Relaxed crystal structures

LiUO2(AsO4) (P-1), relaxed in r2SCAN:
{"group": "P-1", "cell": {"a": 5.044, "b": 5.338, "c": 10.11, "alpha": 89.42, "beta": 97.24, "gamma": 104.84}, "sites": [["Li", "2i", 0.0464, 0.4383, 0.7708], ["U", "1a", 0, 0, 0], ["U", "1h", 0.5, 0.5, 0.5], ["As", "2i", 0.4141, 0.0161, 0.7418], ["O", "2i", 0.1803, 0.4964, 0.3972], ["O", "2i", 0.189, 0.8284, 0.8364], ["O", "2i", 0.2302, 0.308, 0.9747], ["O", "2i", 0.2755, 0.8594, 0.1661], ["O", "2i", 0.286, 0.257, 0.6729], ["O", "2i", 0.4587, 0.8285, 0.6195]]}

LiUVO6 (P21/c), relaxed in r2SCAN:
{"group": "P2_1/a", "cell": {"a": 10.512, "b": 8.387, "c": 5.781, "beta": 101.29}, "sites": [["Li", "4e", 0.947, 0.8488, 0.5791], ["U", "4e", 0.1854, 0.9935, 0.9835], ["V", "4e", 0.0402, 0.6582, 0.1087], ["O", "4e", 0.984, 0.8421, -0.0383], ["O", "4e", 0.1057, 0.4471, 0.0713], ["O", "4e", 0.2046, 0.7198, 0.0856], ["O", "4e", 0.0156, 0.683, 0.3722], ["O", "4e", 0.2344, 0.0284, 0.2928], ["O", "4e", 0.1186, 0.9791, 0.6672]]}

LiVWO6 (Cm), relaxed in r2SCAN:
{"group": "Cm", "cell": {"a": 9.345, "b": 3.655, "c": 6.634, "beta": 112.58}, "sites": [["Li", "2a", 0, 0, 0], ["V", "2a", 0.1937, 0, 0.6694], ["W", "2a", 0.8235, 0, 0.3713], ["O", "2a", 0.0284, 0, 0.7129], ["O", "2a", 0.9843, 0, 0.2958], ["O", "2a", 0.3339, 0, 0.9047], ["O", "2a", 0.6674, 0, 0.1245], ["O", "2a", 0.3191, 0, 0.4546], ["O", "2a", 0.7038, 0, 0.5839]]}

LiWSbO6 (P312), relaxed in r2SCAN:
{"group": "P312", "cell": {"a": 5.202, "c": 4.704}, "sites": [["Li", "1a", 0, 0, 0], ["Sb", "1d", "1/3", "2/3", 0.5], ["W", "1f", "2/3", "1/3", 0.5], ["O", "6l", 0.3755, 0.0085, 0.2744]]}

LiWSbO6 (Pbcn), relaxed in r2SCAN:
{"group": "Pbcn", "cell": {"a": 4.683, "b": 17.479, "c": 4.993}, "sites": [["Li", "4c", 0, 0.0492, 0.25], ["W", "4c", 0, 0.3987, 0.25], ["Sb", "4c", 0, 0.7184, 0.25], ["O", "8d", 0.2046, 0.3646, 0.5585], ["O", "8d", 0.2431, 0.2933, 0.0778], ["O", "8d", 0.2474, 0.0415, 0.6048]]}

LiPaUO6 (Pbcn), relaxed in r2SCAN:
{"group": "Pbcn", "cell": {"a": 5.273, "b": 15.588, "c": 5.325}, "sites": [["Li", "4c", 0, 0.0872, 0.25], ["U", "4c", 0, 0.4239, 0.25], ["Pa", "4c", 0, 0.7489, 0.25], ["O", "8d", 0.2311, 0.3398, 0.4823], ["O", "8d", 0.2531, 0.326, 0.0035], ["O", "8d", 0.2808, 0.01, 0.4188]]}

LiPaUO6 (Pbcn), relaxed in HSE06:
{"group": "Pbcn", "cell": {"a": 5.249, "b": 15.539, "c": 5.316}, "sites": [["Li", "4c", 0, 0.0894, 0.25], ["U", "4c", 0, 0.4241, 0.25], ["Pa", "4c", 0, 0.7489, 0.25], ["O", "8d", 0.2258, 0.3401, 0.4757], ["O", "8d", 0.2585, 0.325, -0.0021], ["O", "8d", 0.2828, 0.0093, 0.4071]]}

LiThNpO6 (Pbcn), relaxed in r2SCAN:
{"group": "Pbcn", "cell": {"a": 5.426, "b": 15.677, "c": 5.497}, "sites": [["Li", "4c", 0, 0.0924, 0.25], ["Np", "4c", 0, 0.4195, 0.25], ["Th", "4c", 0, 0.7491, 0.25], ["O", "8d", 0.21, 0.3447, 0.458], ["O", "8d", 0.2624, 0.3329, -0.0069], ["O", "8d", 0.2911, 0.004, 0.3823]]}

LiPaUO6 (C2/m), relaxed in r2SCAN:
{"group": "C2/m", "cell": {"a": 11.313, "b": 5.281, "c": 7.797, "beta": 109.82}, "sites": [["Li", "2a", 0, 0, 0], ["Li", "2c", 0, 0, 0.5], ["U", "4i", 0.163, 0.5, 0.8293], ["Pa", "4i", 0.1681, 0.5, 0.3369], ["O", "8j", 0.0122, 0.269, 0.7677], ["O", "8j", 0.1829, 0.255, 0.099], ["O", "8j", 0.166, 0.2604, 0.5763]]}

LiPaUO6 (C2/m), relaxed in r2SCAN:
{"group": "C2/m", "cell": {"a": 5.308, "b": 15.605, "c": 5.277, "beta": 90.87}, "sites": [["Li", "4h", 0.5, 0.1667, 0.5], ["U", "4g", 0, 0.1719, 0], ["Pa", "2b", 0, 0.5, 0], ["Pa", "2c", 0, 0, 0.5], ["O", "8j", 0.2356, 0.0841, 0.2305], ["O", "8j", 0.7529, 0.0816, 0.2536], ["O", "8j", 0.6762, 0.2453, 0.2224]]}

LiWSbO6 (Pbcn), relaxed in HSE06:
{"group": "Pbcn", "cell": {"a": 4.692, "b": 17.554, "c": 4.987}, "sites": [["Li", "4c", 0, 0.0483, 0.25], ["W", "4c", 0, 0.3975, 0.25], ["Sb", "4c", 0, 0.7188, 0.25], ["O", "8d", 0.2019, 0.3636, 0.558], ["O", "8d", 0.2424, 0.2926, 0.0777], ["O", "8d", 0.249, 0.043, 0.6065]]}

LiPaUO6 (P321), relaxed in r2SCAN:
{"group": "P321", "cell": {"a": 9.054, "c": 5.024}, "sites": [["Li", "1a", 0, 0, 0], ["Li", "2d", "1/3", "2/3", 0.5201], ["Pa", "3e", 0.3552, 0, 0], ["U", "3f", 0.6884, 0, 0.5], ["O", "6g", 0.1261, 0.8978, 0.7679], ["O", "6g", 0.4292, 0.5361, 0.7346], ["O", "6g", 0.212, 0.7745, 0.2775]]}

LiPaUO6 (C2/m), relaxed in r2SCAN:
{"group": "C2/m", "cell": {"a": 6.66, "b": 11.605, "c": 6.183, "beta": 110.37}, "sites": [["Li", "4h", 0, 0.1477, 0.5], ["U", "4g", 0, 0.3263, 0], ["Pa", "2a", 0, 0, 0], ["Pa", "2d", 0, 0.5, 0.5], ["O", "8j", 0.0949, 0.3328, 0.3355], ["O", "4i", 0.1548, 0, 0.3782], ["O", "4i", 0.3774, 0, 0.111], ["O", "8j", 0.36, 0.3372, 0.0938]]}

LiPaUO6 (C2/c), relaxed in r2SCAN:
{"group": "C2/c", "cell": {"a": 6.208, "b": 11.471, "c": 6.634, "beta": 109.82}, "sites": [["Li", "4e", 0, 0.9004, 0.25], ["Pa", "4e", 0, 0.2532, 0.25], ["U", "4e", 0, 0.5828, 0.25], ["O", "8f", 0.832, 0.0848, 0.3448], ["O", "8f", 0.8801, 0.7573, 0.3826], ["O", "8f", 0.9104, 0.4133, 0.3928]]}

LiPaUO6 (P3112), relaxed in r2SCAN:
{"group": "P3_112", "cell": {"a": 6.311, "c": 9.513}, "sites": [["Li", "3a", 0.1141, 0.8859, "1/3"], ["Pa", "3a", 0.7797, 0.2203, "1/3"], ["U", "3a", 0.4423, 0.5577, "1/3"], ["O", "6c", 0.1329, 0.2532, 0.4044], ["O", "6c", 0.7624, 0.543, 0.4221], ["O", "6c", 0.4462, 0.8827, 0.4209]]}
